Relaxed crystal structures

PrNiHgH2 (P63/mmc), relaxed in r2SCAN:
{"group": "P6_3/mmc", "cell": {"a": 4.479, "c": 8.262}, "sites": [["Pr", "2a", 0, 0, 0], ["Ni", "2c", "1/3", "2/3", 0.25], ["Hg", "2d", "1/3", "2/3", 0.75], ["H", "4f", "1/3", "2/3", 0.063]]}

Pr4MgNi (F-43m), relaxed in r2SCAN:
{"group": "F-43m", "cell": {"a": 14.133}, "sites": [["Pr", "24g", 0.5631, 0.25, 0.25], ["Pr", "24f", 0.1896, 0, 0], ["Pr", "16e", 0.3457, 0.3457, 0.3457], ["Ni", "16e", 0.1423, 0.1423, 0.1423], ["Mg", "16e", 0.5783, 0.5783, 0.5783]]}

PrNiH3 (Cmcm), relaxed in r2SCAN:
{"group": "Cmcm", "cell": {"a": 3.848, "b": 11.662, "c": 4.751}, "sites": [["Pr", "4c", 0, 0.133, 0.25], ["Ni", "4c", 0, 0.421, 0.25], ["H", "4c", 0, 0.9259, 0.25], ["H", "8f", 0, 0.3203, 0.485]]}

PrNiH4 (Cmcm), relaxed in r2SCAN:
{"group": "Cmcm", "cell": {"a": 3.776, "b": 11.864, "c": 4.879}, "sites": [["Pr", "4c", 0, 0.1326, 0.25], ["Ni", "4c", 0, 0.4084, 0.25], ["H", "4c", 0, 0.916, 0.25], ["H", "8f", 0, 0.3117, 0.4852], ["H", "4b", 0, 0.5, 0]]}

PrNiH2 (Cmcm), relaxed in r2SCAN:
{"group": "Cmcm", "cell": {"a": 3.976, "b": 11.454, "c": 4.546}, "sites": [["Pr", "4c", 0, 0.1341, 0.25], ["Ni", "4c", 0, 0.424, 0.25], ["H", "8f", 0, 0.3215, 0.4903]]}

PrNiSi (I41md), relaxed in r2SCAN:
{"group": "I4_1md", "cell": {"a": 4.141, "c": 13.84}, "sites": [["Pr", "4a", 0, 0, 0], ["Ni", "4a", 0, 0, 0.5894], ["Si", "4a", 0, 0, 0.4197]]}

SrPr3Ni4 (P21/m), relaxed in r2SCAN:
{"group": "P2_1/m", "cell": {"a": 8.003, "b": 4.102, "c": 11.336, "beta": 90.17}, "sites": [["Sr", "2e", 0.8718, 0.25, 0.8875], ["Pr", "2e", 0.38, 0.25, 0.8777], ["Pr", "2e", 0.1208, 0.25, 0.3851], ["Pr", "2e", 0.6287, 0.25, 0.3978], ["Ni", "2e", 0.8539, 0.25, 0.2062], ["Ni", "2e", 0.3955, 0.25, 0.2049], ["Ni", "2e", 0.1325, 0.25, 0.6739], ["Ni", "2e", 0.6175, 0.25, 0.6751]]}

BaPr3Ni4 (P21/m), relaxed in r2SCAN:
{"group": "P2_1/m", "cell": {"a": 8.06, "b": 4.107, "c": 11.664, "beta": 90.39}, "sites": [["Ba", "2e", 0.87, 0.25, 0.8865], ["Pr", "2e", 0.3832, 0.25, 0.8649], ["Pr", "2e", 0.1198, 0.25, 0.3896], ["Pr", "2e", 0.6283, 0.25, 0.4027], ["Ni", "2e", 0.8498, 0.25, 0.2194], ["Ni", "2e", 0.3963, 0.25, 0.2185], ["Ni", "2e", 0.1347, 0.25, 0.6647], ["Ni", "2e", 0.6172, 0.25, 0.668]]}

BaLaPr2Ni4 (P21/m), no spin, relaxed in r2SCAN:
{"group": "P2_1/m", "cell": {"a": 8.025, "b": 4.1, "c": 11.863, "beta": 90.12}, "sites": [["Ba", "2e", 0.8696, 0.25, 0.8835], ["La", "2e", 0.3799, 0.25, 0.8608], ["Pr", "2e", 0.1202, 0.25, 0.3894], ["Pr", "2e", 0.6298, 0.25, 0.4048], ["Ni", "2e", 0.8503, 0.25, 0.2201], ["Ni", "2e", 0.4003, 0.25, 0.2211], ["Ni", "2e", 0.1332, 0.25, 0.6621], ["Ni", "2e", 0.6159, 0.25, 0.6653]]}

BaLa3Pr2Ni6 (P21/m), relaxed in r2SCAN:
{"group": "P2_1/m", "cell": {"a": 7.904, "b": 4.13, "c": 17.678, "beta": 96.48}, "sites": [["Ba", "2e", 0.1496, 0.75, 0.079], ["La", "2e", 0.6421, 0.75, 0.0949], ["La", "2e", 0.9812, 0.75, 0.4143], ["La", "2e", 0.4754, 0.75, 0.4148], ["Pr", "2e", 0.1912, 0.25, 0.2642], ["Pr", "2e", 0.6926, 0.25, 0.2743], ["Ni", "2e", 0.8858, 0.25, 0.1494], ["Ni", "2e", 0.4358, 0.25, 0.1489], ["Ni", "2e", 0.9212, 0.75, 0.2269], ["Ni", "2e", 0.4405, 0.75, 0.2293], ["Ni", "2e", 0.2376, 0.25, 0.4517], ["Ni", "2e", 0.74, 0.25, 0.4572]]}

Pr2MgNi2 (P4/mbm), relaxed in r2SCAN:
{"group": "P4/mbm", "cell": {"a": 7.55, "c": 3.876}, "sites": [["Pr", "4h", 0.1747, 0.6747, 0.5], ["Ni", "4g", 0.3833, 0.8833, 0], ["Mg", "2a", 0, 0, 0]]}

BaPr3Ni4 (P2/c), no spin, relaxed in r2SCAN:
{"group": "P2/c", "cell": {"a": 5.758, "b": 11.743, "c": 5.744, "beta": 91.7}, "sites": [["Ba", "2e", 0, 0.114, 0.25], ["Pr", "2f", 0.5, 0.8602, 0.25], ["Pr", "4g", 0.2484, 0.3964, 0.0069], ["Ni", "2e", 0, 0.7763, 0.25], ["Ni", "2f", 0.5, 0.2203, 0.25], ["Ni", "4g", 0.2618, 0.3339, 0.5127]]}

BaPrNi2 (Pmmn), no spin, relaxed in r2SCAN:
{"group": "Pmmn", "origin": 2, "cell": {"a": 4.201, "b": 4.169, "c": 12.68}, "sites": [["Ba", "2a", 0.25, 0.25, 0.1506], ["Pr", "2b", 0.25, 0.75, 0.4102], ["Ni", "2a", 0.25, 0.25, 0.7336], ["Ni", "2b", 0.25, 0.75, 0.6466]]}

BaPr4Ni5 (Cmcm), relaxed in r2SCAN:
{"group": "Cmcm", "cell": {"a": 3.991, "b": 58.392, "c": 4.184}, "sites": [["Ba", "4c", 0, 0.2162, 0.25], ["Pr", "4c", 0, 0.0253, 0.25], ["Pr", "4c", 0, 0.4335, 0.25], ["Pr", "4c", 0, 0.6173, 0.25], ["Pr", "4c", 0, 0.8414, 0.25], ["Ni", "4c", 0, 0.4878, 0.25], ["Ni", "4c", 0, 0.0797, 0.25], ["Ni", "4c", 0, 0.8962, 0.25], ["Ni", "4c", 0, 0.6708, 0.25], ["Ni", "4c", 0, 0.3088, 0.25]]}

PrNiSb (P63/mmc), relaxed in r2SCAN:
{"group": "P6_3/mmc", "cell": {"a": 4.355, "c": 8.456}, "sites": [["Pr", "2a", 0, 0, 0], ["Ni", "2c", "1/3", "2/3", 0.25], ["Sb", "2d", "1/3", "2/3", 0.75]]}

BaPr4Ni5 (Cmcm), relaxed in PBEsol:
{"group": "Cmcm", "cell": {"a": 3.957, "b": 58.778, "c": 4.058}, "sites": [["Ba", "4c", 0, 0.2214, 0.25], ["Pr", "4c", 0, 0.0253, 0.25], ["Pr", "4c", 0, 0.4343, 0.25], ["Pr", "4c", 0, 0.6197, 0.25], ["Pr", "4c", 0, 0.3265, 0.25], ["Ni", "4c", 0, 0.4879, 0.25], ["Ni", "4c", 0, 0.0783, 0.25], ["Ni", "4c", 0, 0.9, 0.25], ["Ni", "4c", 0, 0.8606, 0.25], ["Ni", "4c", 0, 0.1606, 0.25]]}
